Relaxed structures from a DFT study of the bcc Mo(110) / Pd3Si-terminated Fe2P-type Pd2Si(0001) junction

They can include metastable forms and reference structures, such as a clean host or a free molecule. Learned potentials proposed many of the starting structures, and made any amorphous part.

The stack (Mo104Pd86Si41), relaxed in r2SCAN under constraints:
231
Lattice="12.9192 0 0 6.219 11.3205 0 0 0 36" pbc="T T F"
Mo 9.068 0.27 6.5
Mo 1.367 0.809 6.5
Mo 6.585 1.348 6.5
Mo 11.802 1.887 6.5
Mo 4.101 2.426 6.5
Mo 9.319 2.965 6.5
Mo 14.537 3.504 6.5
Mo 6.835 4.043 6.5
Mo 12.053 4.582 6.5
Mo 4.351 5.121 6.5
Mo 9.569 5.66 6.5
Mo 14.787 6.199 6.5
Mo 7.085 6.738 6.5
Mo 12.303 7.277 6.5
Mo 4.602 7.817 6.5
Mo 9.819 8.356 6.5
Mo 15.037 8.895 6.5
Mo 7.336 9.434 6.5
Mo 12.553 9.973 6.5
Mo 17.771 10.512 6.5
Mo 10.07 11.051 6.5
Mo 0 0 8.74
Mo 5.218 0.539 8.74
Mo 10.435 1.078 8.74
Mo 2.734 1.617 8.74
Mo 7.952 2.156 8.74
Mo 13.17 2.695 8.74
Mo 5.468 3.234 8.74
Mo 10.686 3.773 8.74
Mo 2.984 4.313 8.74
Mo 8.202 4.852 8.74
Mo 13.42 5.391 8.74
Mo 5.718 5.93 8.74
Mo 10.936 6.469 8.74
Mo 16.154 7.008 8.74
Mo 8.452 7.547 8.74
Mo 13.67 8.086 8.74
Mo 5.969 8.625 8.74
Mo 11.186 9.164 8.74
Mo 16.404 9.703 8.74
Mo 8.703 10.242 8.74
Mo 13.92 10.781 8.74
Mo 9.074 0.259 10.971
Mo 1.367 0.822 10.973
Mo 6.593 1.368 10.987
Mo 11.804 1.882 10.968
Mo 4.098 2.443 10.993
Mo 9.316 2.97 10.971
Mo 14.534 3.512 10.991
Mo 6.821 4.056 10.987
Mo 12.046 4.579 10.985
Mo 4.347 5.125 11.004
Mo 9.558 5.663 10.97
Mo 14.786 6.183 11.003
Mo 7.078 6.74 10.993
Mo 12.31 7.263 10.97
Mo 4.601 7.802 10.993
Mo 9.822 8.354 10.962
Mo 15.047 8.871 10.977
Mo 7.328 9.439 10.974
Mo 12.562 9.97 10.973
Mo 17.77 10.505 10.984
Mo 10.069 11.063 10.971
Mo 12.919 0.011 13.217
Mo 5.214 0.548 13.187
Mo 10.426 1.088 13.197
Mo 2.72 1.668 13.223
Mo 7.961 2.171 13.201
Mo 13.152 2.711 13.211
Mo 10.658 3.758 13.202
Mo 8.191 4.846 13.227
Mo 10.923 6.448 13.205
Mo 8.439 7.562 13.184
Mo 13.672 8.057 13.227
Mo 11.202 9.127 13.156
Mo 16.437 9.669 13.22
Mo 8.709 10.262 13.178
Mo 13.93 10.746 13.169
Mo 5.458 3.281 13.273
Mo 2.991 4.317 13.291
Mo 13.407 5.381 13.251
Mo 5.702 5.943 13.267
Mo 16.163 6.994 13.276
Mo 5.987 8.636 13.26
Mo 9.094 0.152 15.293
Mo 6.618 1.364 15.278
Mo 9.866 8.347 15.32
Mo 10.108 11.026 15.268
Mo 1.353 0.893 15.4
Mo 11.685 1.873 15.363
Mo 11.917 4.501 15.403
Mo 9.466 5.664 15.364
Mo 7.456 9.521 15.412
Mo 12.569 9.888 15.374
Mo 4.024 2.429 15.526
Mo 14.461 3.532 15.502
Mo 6.845 4.138 15.461
Mo 14.737 6.175 15.497
Mo 7.091 6.786 15.456
Mo 12.255 7.245 15.481
Mo 4.609 7.831 15.507
Mo 15.016 8.911 15.453
Mo 17.808 10.53 15.47
Mo 4.379 5.078 15.628
Si 8.36 2.236 16.781
Si 5.338 0.435 17.178
Pd 10.101 3.705 17.328
Pd 10.388 0.95 17.543
Si 10.801 6.107 17.507
Si 16.14 6.955 17.511
Pd 8.717 7.598 17.549
Pd 13.822 11.05 17.482
Si 6.722 11.241 17.536
Pd 12.948 2.443 17.649
Pd 13.165 5.304 17.617
Pd 6.177 8.825 17.594
Pd 10.972 9.399 17.591
Pd 3.028 0.683 17.709
Pd 5.919 2.786 17.699
Pd 13.781 8.004 17.722
Pd 16.422 9.447 17.725
Pd 6.366 5.784 17.827
Pd 2.796 3.685 17.854
Pd 8.21 1.882 19.278
Pd 8.836 5.678 19.4
Pd 7.984 10.016 19.409
Pd 12.096 0.12 19.531
Pd 5.493 0.281 19.525
Si 7.151 4.05 19.53
Pd 15.146 5.979 19.529
Pd 4.658 7.402 19.484
Pd 11.298 7.365 19.51
Si 7.164 7.626 19.49
Si 3.967 2.185 19.602
Si 10.617 2.17 19.631
Si 13.769 3.96 19.625
Pd 11.416 4.392 19.594
Pd 1.628 1.701 19.742
Pd 4.781 4.419 19.651
Pd 14.485 9.977 19.782
Si 10.274 9.594 19.87
Si 13.601 7.793 20.084
Si 16.822 9.662 20.083
Si 7.334 0.357 21.167
Pd 9.865 0.482 21.232
Pd 6.119 2.494 21.225
Pd 6.551 5.985 21.2
Pd 8.953 7.963 21.208
Si 0.879 0.09 21.294
Pd 3.385 0.171 21.316
Pd 9.186 3.613 21.266
Pd 2.672 3.705 21.346
Si 10.393 5.817 21.256
Si 3.963 5.891 21.291
Pd 5.994 9.172 21.27
Pd 12.188 9.407 21.32
Pd 12.397 2.392 21.374
Pd 12.976 5.841 21.369
Pd 15.614 8.058 21.473
Pd 12.065 0.128 23.015
Pd 5.632 0.253 23.015
Pd 1.686 1.665 23.027
Pd 4.887 4.363 23.005
Pd 8.727 5.821 23.038
Pd 11.22 7.366 22.998
Pd 14.422 10.068 22.979
Pd 8.143 1.693 23.06
Si 4.066 2.098 23.058
Si 10.526 2.078 23.127
Si 7.247 3.938 23.084
Si 13.697 3.933 23.098
Pd 11.305 4.361 23.056
Pd 15.182 5.849 23.095
Pd 4.831 7.333 23.072
Si 7.199 7.7 23.13
Si 13.612 7.753 23.136
Si 10.366 9.65 23.149
Pd 7.991 9.982 23.068
Si 16.799 9.594 23.192
Si 0.873 0.181 24.789
Pd 3.407 0.229 24.789
Si 7.333 0.181 24.789
Pd 9.866 0.229 24.789
Pd 6.01 2.416 24.789
Pd 12.469 2.416 24.789
Pd 2.72 3.644 24.789
Pd 9.18 3.644 24.789
Si 3.982 5.841 24.789
Si 10.442 5.841 24.789
Pd 6.516 5.889 24.789
Pd 12.976 5.889 24.789
Pd 9.119 8.076 24.789
Pd 15.579 8.076 24.789
Pd 5.83 9.304 24.789
Pd 12.289 9.304 24.789
Pd 5.618 0.187 26.529
Pd 12.077 0.187 26.529
Pd 1.693 1.686 26.529
Pd 8.153 1.686 26.529
Si 4.071 2.067 26.529
Si 10.531 2.067 26.529
Si 7.249 3.947 26.529
Si 13.708 3.947 26.529
Pd 4.87 4.342 26.529
Pd 11.329 4.342 26.529
Pd 8.727 5.847 26.529
Pd 15.187 5.847 26.529
Pd 4.803 7.346 26.529
Pd 11.262 7.346 26.529
Si 7.18 7.727 26.529
Si 13.64 7.727 26.529
Si 10.358 9.607 26.529
Si 16.818 9.607 26.529
Pd 7.979 10.002 26.529
Pd 14.439 10.002 26.529
Si 0.873 0.181 28.269
Pd 3.407 0.229 28.269
Si 7.333 0.181 28.269
Pd 9.866 0.229 28.269
Pd 6.01 2.416 28.269
Pd 12.469 2.416 28.269
Pd 2.72 3.644 28.269
Pd 9.18 3.644 28.269
Si 3.982 5.841 28.269
Si 10.442 5.841 28.269
Pd 6.516 5.889 28.269
Pd 12.976 5.889 28.269
Pd 9.119 8.076 28.269
Pd 15.579 8.076 28.269
Pd 5.83 9.304 28.269
Pd 12.289 9.304 28.269

One of the parted halves (Mo105), relaxed in r2SCAN with the first 42 atoms held:
105
Lattice="12.9192 0 0 6.219 11.3205 0 0 0 36" pbc="T T F"
Mo 9.068 0.27 6.5
Mo 1.367 0.809 6.5
Mo 6.585 1.348 6.5
Mo 11.802 1.887 6.5
Mo 4.101 2.426 6.5
Mo 9.319 2.965 6.5
Mo 14.537 3.504 6.5
Mo 6.835 4.043 6.5
Mo 12.053 4.582 6.5
Mo 4.351 5.121 6.5
Mo 9.569 5.66 6.5
Mo 14.787 6.199 6.5
Mo 7.085 6.738 6.5
Mo 12.303 7.277 6.5
Mo 4.602 7.817 6.5
Mo 9.819 8.356 6.5
Mo 15.037 8.895 6.5
Mo 7.336 9.434 6.5
Mo 12.553 9.973 6.5
Mo 17.771 10.512 6.5
Mo 10.07 11.051 6.5
Mo 0 0 8.74
Mo 5.218 0.539 8.74
Mo 10.435 1.078 8.74
Mo 2.734 1.617 8.74
Mo 7.952 2.156 8.74
Mo 13.17 2.695 8.74
Mo 5.468 3.234 8.74
Mo 10.686 3.773 8.74
Mo 2.984 4.313 8.74
Mo 8.202 4.852 8.74
Mo 13.42 5.391 8.74
Mo 5.718 5.93 8.74
Mo 10.936 6.469 8.74
Mo 16.154 7.008 8.74
Mo 8.452 7.547 8.74
Mo 13.67 8.086 8.74
Mo 5.969 8.625 8.74
Mo 11.186 9.164 8.74
Mo 16.404 9.703 8.74
Mo 8.703 10.242 8.74
Mo 13.92 10.781 8.74
Mo 9.069 0.269 10.98
Mo 1.367 0.808 10.98
Mo 6.585 1.348 10.98
Mo 11.803 1.887 10.981
Mo 4.101 2.426 10.98
Mo 9.319 2.965 10.98
Mo 14.537 3.504 10.98
Mo 6.835 4.043 10.98
Mo 12.053 4.582 10.981
Mo 4.352 5.121 10.98
Mo 9.57 5.66 10.98
Mo 14.787 6.199 10.98
Mo 7.086 6.738 10.981
Mo 12.304 7.277 10.98
Mo 4.602 7.817 10.981
Mo 9.82 8.356 10.981
Mo 15.038 8.895 10.981
Mo 7.336 9.434 10.981
Mo 12.554 9.973 10.98
Mo 17.772 10.512 10.981
Mo 10.07 11.051 10.981
Mo 0.001 0 13.229
Mo 5.218 0.539 13.229
Mo 10.436 1.078 13.23
Mo 2.734 1.617 13.229
Mo 7.952 2.156 13.229
Mo 13.17 2.695 13.229
Mo 5.469 3.234 13.229
Mo 10.686 3.773 13.229
Mo 2.985 4.312 13.229
Mo 8.203 4.851 13.229
Mo 13.42 5.391 13.229
Mo 5.719 5.929 13.229
Mo 10.936 6.469 13.229
Mo 16.155 7.008 13.229
Mo 8.453 7.546 13.23
Mo 13.671 8.086 13.229
Mo 5.969 8.625 13.229
Mo 11.187 9.164 13.229
Mo 16.405 9.703 13.229
Mo 8.703 10.242 13.23
Mo 13.921 10.781 13.229
Mo 9.069 0.269 15.368
Mo 1.369 0.809 15.369
Mo 6.586 1.347 15.368
Mo 11.804 1.886 15.369
Mo 4.103 2.426 15.368
Mo 9.32 2.964 15.368
Mo 14.538 3.503 15.369
Mo 6.837 4.043 15.369
Mo 12.054 4.582 15.368
Mo 4.352 5.121 15.368
Mo 9.57 5.66 15.37
Mo 14.788 6.199 15.368
Mo 7.086 6.738 15.369
Mo 12.304 7.278 15.369
Mo 4.603 7.816 15.369
Mo 9.821 8.355 15.369
Mo 15.039 8.894 15.368
Mo 7.337 9.434 15.369
Mo 12.555 9.972 15.368
Mo 17.772 10.512 15.369
Mo 10.072 11.05 15.368

One of the parted halves (Pd84Si40), relaxed in r2SCAN with the first 52 atoms held:
124
Lattice="12.9192 0 0 6.219 11.3205 0 0 0 36" pbc="T T F"
Pd 3.083 0.974 25.053
Pd 9.542 0.974 25.053
Pd 6.253 2.202 25.053
Pd 12.712 2.202 25.053
Si 4.93 4.437 25.053
Pd 8.856 4.389 25.053
Si 11.389 4.437 25.053
Pd 15.315 4.389 25.053
Pd 6.192 6.634 25.053
Pd 12.652 6.634 25.053
Pd 9.362 7.862 25.053
Pd 15.822 7.862 25.053
Pd 11.965 10.049 25.053
Pd 18.425 10.049 25.053
Si 8.039 10.097 25.053
Si 14.499 10.097 25.053
Pd 0.933 0.276 26.793
Pd 7.393 0.276 26.793
Si 5.014 0.671 26.793
Si 11.473 0.671 26.793
Si 1.732 2.55 26.793
Si 8.191 2.55 26.793
Pd 4.11 2.931 26.793
Pd 10.569 2.931 26.793
Pd 6.645 4.431 26.793
Pd 13.104 4.431 26.793
Pd 4.043 5.936 26.793
Pd 10.502 5.936 26.793
Si 8.123 6.331 26.793
Si 14.583 6.331 26.793
Si 4.841 8.211 26.793
Si 11.301 8.211 26.793
Pd 7.219 8.592 26.793
Pd 13.679 8.592 26.793
Pd 9.754 10.091 26.793
Pd 16.214 10.091 26.793
Pd 3.083 0.974 28.533
Pd 9.542 0.974 28.533
Pd 6.253 2.202 28.533
Pd 12.712 2.202 28.533
Si 4.93 4.437 28.533
Pd 8.856 4.389 28.533
Si 11.389 4.437 28.533
Pd 15.315 4.389 28.533
Pd 6.192 6.634 28.533
Pd 12.652 6.634 28.533
Pd 9.362 7.862 28.533
Pd 15.822 7.862 28.533
Pd 11.965 10.049 28.533
Pd 18.425 10.049 28.533
Si 8.039 10.097 28.533
Si 14.499 10.097 28.533
Si 4.925 4.433 18.138
Si 11.386 4.432 18.137
Si 8.035 10.093 18.138
Si 14.495 10.092 18.138
Pd 3.127 0.842 18.177
Pd 9.589 0.84 18.175
Pd 6.044 2.219 18.167
Pd 12.506 2.22 18.169
Pd 8.944 4.588 18.167
Pd 15.402 4.588 18.172
Pd 6.238 6.501 18.176
Pd 12.699 6.501 18.178
Pd 9.156 7.88 18.169
Pd 15.614 7.879 18.17
Pd 12.052 10.245 18.17
Pd 18.512 10.247 18.169
Si 1.721 2.553 19.262
Si 8.181 2.553 19.252
Si 4.831 8.214 19.258
Si 11.29 8.213 19.261
Si 5.007 0.669 19.749
Si 8.116 6.328 19.749
Si 11.466 0.669 19.75
Pd 6.681 4.33 19.839
Pd 13.139 4.332 19.842
Si 14.576 6.329 19.753
Pd 9.79 9.992 19.839
Pd 16.25 9.992 19.84
Pd 0.992 0.368 19.854
Pd 7.452 0.37 19.851
Pd 3.985 2.953 19.853
Pd 10.442 2.953 19.852
Pd 4.103 6.029 19.854
Pd 10.561 6.028 19.852
Pd 7.094 8.613 19.852
Pd 13.553 8.614 19.854
Pd 3.226 0.888 21.595
Pd 9.686 0.888 21.594
Pd 6.106 2.129 21.599
Pd 12.564 2.129 21.598
Si 4.928 4.439 21.559
Si 11.385 4.439 21.559
Pd 8.851 4.586 21.606
Pd 15.312 4.586 21.605
Pd 6.339 6.547 21.594
Pd 12.794 6.549 21.595
Pd 9.217 7.79 21.598
Pd 15.676 7.791 21.599
Si 8.037 10.099 21.559
Si 14.496 10.101 21.559
Pd 11.961 10.247 21.605
Pd 18.421 10.244 21.606
Si 1.723 2.563 23.105
Si 8.182 2.562 23.105
Si 4.832 8.223 23.107
Si 11.292 8.223 23.106
Pd 0.98 0.307 23.32
Pd 7.44 0.307 23.321
Pd 4.06 2.956 23.314
Pd 10.52 2.956 23.314
Pd 6.636 4.383 23.322
Pd 13.096 4.383 23.321
Pd 4.091 5.967 23.32
Pd 10.55 5.967 23.321
Pd 7.171 8.616 23.314
Pd 13.63 8.617 23.314
Pd 9.746 10.043 23.322
Pd 16.205 10.044 23.322
Si 5.017 0.666 23.367
Si 11.477 0.666 23.366
Si 8.127 6.326 23.367
Si 14.586 6.326 23.366
